Relaxed crystal structures

Ti3W2MoC6 (R-3m), relaxed in r2SCAN:
{"group": "R-3m", "cell": {"a": 3.025, "c": 46.018}, "sites": [["Mo", "3a", 0, 0, 0], ["Ti", "3b", 0, 0, 0.5], ["Ti", "6c", 0, 0, 0.3885], ["W", "6c", 0, 0, 0.7776], ["C", "6c", 0, 0, 0.6947], ["C", "6c", 0, 0, 0.0827], ["C", "6c", 0, 0, 0.1392]]}

TiNb2W2C5 (R-3m), relaxed in r2SCAN:
{"group": "R-3m", "cell": {"a": 3.06, "c": 39.171}, "sites": [["Ti", "3a", 0, 0, 0], ["W", "6c", 0, 0, 0.3985], ["Nb", "6c", 0, 0, 0.1339], ["C", "6c", 0, 0, 0.6988], ["C", "6c", 0, 0, 0.7647], ["C", "3b", 0, 0, 0.5]]}

TiVW2C4 (P-3m1), relaxed in r2SCAN:
{"group": "P-3m1", "cell": {"a": 2.987, "c": 10.239}, "sites": [["Ti", "1a", 0, 0, 0], ["V", "1b", 0, 0, 0.5], ["W", "2d", "1/3", "2/3", 0.2522], ["C", "2d", "1/3", "2/3", 0.8757], ["C", "2d", "1/3", "2/3", 0.6186]]}

ScTiWC3 (P3m1), relaxed in r2SCAN:
{"group": "P3m1", "cell": {"a": 3.11, "c": 7.759}, "sites": [["W", "1a", 0, 0, 0], ["C", "1c", "2/3", "1/3", 0.1565], ["Sc", "1b", "1/3", "2/3", 0.3421], ["C", "1a", 0, 0, 0.5231], ["Ti", "1c", "2/3", "1/3", 0.6737], ["C", "1b", "1/3", "2/3", 0.8411]]}

ScTiW2C4 (P-3m1), relaxed in r2SCAN:
{"group": "P-3m1", "cell": {"a": 3.052, "c": 10.49}, "sites": [["Ti", "1a", 0, 0, 0], ["Sc", "1b", 0, 0, 0.5], ["W", "2d", "1/3", "2/3", 0.2443], ["C", "2d", "1/3", "2/3", 0.8804], ["C", "2d", "1/3", "2/3", 0.6368]]}

ScTi2W3C6 (R3m), relaxed in PBEsol:
{"group": "R3m", "cell": {"a": 3.034, "c": 46.319}, "sites": [["W", "3a", 0, 0, 0], ["C", "3a", 0, 0, 0.6934], ["Sc", "3a", 0, 0, 0.3913], ["C", "3a", 0, 0, 0.0879], ["W", "3a", 0, 0, 0.7816], ["C", "3a", 0, 0, 0.1428], ["Ti", "3a", 0, 0, 0.5026], ["C", "3a", 0, 0, 0.8635], ["W", "3a", 0, 0, 0.2247], ["C", "3a", 0, 0, 0.9188], ["Ti", "3a", 0, 0, 0.6126], ["C", "3a", 0, 0, 0.306]]}

ScTi2W3C6 (R3m), relaxed in r2SCAN:
{"group": "R3m", "cell": {"a": 3.049, "c": 46.651}, "sites": [["W", "3a", 0, 0, 0], ["C", "3a", 0, 0, 0.6932], ["Sc", "3a", 0, 0, 0.3913], ["C", "3a", 0, 0, 0.0879], ["W", "3a", 0, 0, 0.7816], ["C", "3a", 0, 0, 0.1429], ["Ti", "3a", 0, 0, 0.5026], ["C", "3a", 0, 0, 0.8635], ["W", "3a", 0, 0, 0.2247], ["C", "3a", 0, 0, 0.9188], ["Ti", "3a", 0, 0, 0.6126], ["C", "3a", 0, 0, 0.3061]]}

ScTi2W2MoC6 (R3m), relaxed in r2SCAN:
{"group": "R3m", "cell": {"a": 3.047, "c": 46.695}, "sites": [["Mo", "3a", 0, 0, 0], ["C", "3a", 0, 0, 0.6935], ["Sc", "3a", 0, 0, 0.3912], ["C", "3a", 0, 0, 0.088], ["W", "3a", 0, 0, 0.7817], ["C", "3a", 0, 0, 0.143], ["Ti", "3a", 0, 0, 0.5027], ["C", "3a", 0, 0, 0.8636], ["W", "3a", 0, 0, 0.2247], ["C", "3a", 0, 0, 0.9189], ["Ti", "3a", 0, 0, 0.6127], ["C", "3a", 0, 0, 0.306]]}

Ti3WC4 (C2/m), relaxed in PBEsol:
{"group": "C2/m", "cell": {"a": 10.088, "b": 3.04, "c": 5.261, "beta": 100.2}, "sites": [["W", "2a", 0, 0, 0], ["Ti", "2d", 0, 0.5, 0.5], ["Ti", "4i", 0.7526, 0, 0.2519], ["C", "4i", 0.1244, 0, 0.3742], ["C", "4i", 0.3749, 0, 0.1249]]}

ScTiTaWC4 (R3m), relaxed in PBEsol:
{"group": "R3m", "cell": {"a": 3.104, "c": 30.725}, "sites": [["W", "3a", 0, 0, 0], ["C", "3a", 0, 0, 0.3729], ["Sc", "3a", 0, 0, 0.7515], ["C", "3a", 0, 0, 0.1307], ["Ta", "3a", 0, 0, 0.5043], ["C", "3a", 0, 0, 0.8798], ["Ti", "3a", 0, 0, 0.2538], ["C", "3a", 0, 0, 0.6268]]}

Ti5W3C8 (R-3m), relaxed in r2SCAN:
{"group": "R-3m", "cell": {"a": 3.038, "c": 60.856}, "sites": [["W", "3a", 0, 0, 0], ["Ti", "3b", 0, 0, 0.5], ["Ti", "6c", 0, 0, 0.7081], ["Ti", "6c", 0, 0, 0.4162], ["W", "6c", 0, 0, 0.1245], ["C", "6c", 0, 0, 0.3542], ["C", "6c", 0, 0, 0.0621], ["C", "6c", 0, 0, 0.7702], ["C", "6c", 0, 0, 0.8126]]}

ScTi2W2MoC6 (P63/mmc), relaxed in r2SCAN:
{"group": "P6_3/mmc", "cell": {"a": 3.038, "c": 31.257}, "sites": [["Sc", "2a", 0, 0, 0], ["C", "4f", "1/3", "2/3", 0.546], ["W", "4f", "1/3", "2/3", 0.0861], ["C", "4f", "1/3", "2/3", 0.6282], ["Ti", "4e", 0, 0, 0.1679], ["C", "4f", "1/3", "2/3", 0.2087], ["Mo", "2d", "1/3", "2/3", 0.75]]}

ScTi2W2MoC6 (P63/mmc), relaxed in r2SCAN:
{"group": "P6_3/mmc", "cell": {"a": 3.043, "c": 62.334}, "sites": [["W", "2a", 0, 0, 0], ["C", "4f", "1/3", "2/3", 0.5198], ["Sc", "4f", "1/3", "2/3", 0.0435], ["C", "4e", 0, 0, 0.0658], ["W", "4f", "1/3", "2/3", 0.5859], ["C", "4e", 0, 0, 0.1069], ["Ti", "4f", "1/3", "2/3", 0.1269], ["C", "4f", "1/3", "2/3", 0.6473], ["Mo", "4e", 0, 0, 0.168], ["C", "4f", "1/3", "2/3", 0.6888], ["Ti", "4f", "1/3", "2/3", 0.2089], ["C", "4e", 0, 0, 0.2292], ["W", "2d", "1/3", "2/3", 0.75]]}
